Relaxed point defects in ZrMg2 (P4/nmm)

Each is one defect in a periodic cell, named by the atoms that it adds and removes. Nearby atoms may have rearranged, and its site needn't be the most stable one. Unless it was free, the lattice is the bulk crystal's, which may come from another functional.

One interstitial H atom (HMg16Zr8), relaxed in r2SCAN with the lattice free:
25
Lattice="6.1555 0 0 6.1555 6.1555 0 -15.3888 -15.3888 14.3464" pbc="T T T"
Zr 6.907 0.783 1.112
Zr 3.829 0.783 1.151
Zr 6.907 3.861 1.151
Zr 9.985 3.861 1.174
Mg -0.785 -3.837 3.622
Mg 2.287 -3.837 3.622
Mg 2.287 -0.753 3.622
Mg 5.371 -0.753 3.622
Mg -2.326 -5.373 5.979
Mg 0.751 -5.373 5.982
Mg 0.751 -2.295 5.979
Mg 3.829 -2.295 5.977
Mg -3.864 -6.913 8.316
Mg -0.789 -6.913 8.316
Mg -0.789 -3.832 8.316
Mg 2.292 -3.832 8.316
Mg 0.751 -5.373 10.629
Mg -5.404 -8.45 10.686
Mg -2.326 -8.45 10.679
Mg -2.326 -5.373 10.686
Zr -10.008 -13.079 13.162
Zr -6.955 -13.079 13.162
Zr -6.955 -9.977 13.162
Zr -3.853 -9.977 13.162
H -5.404 -11.528 13.453
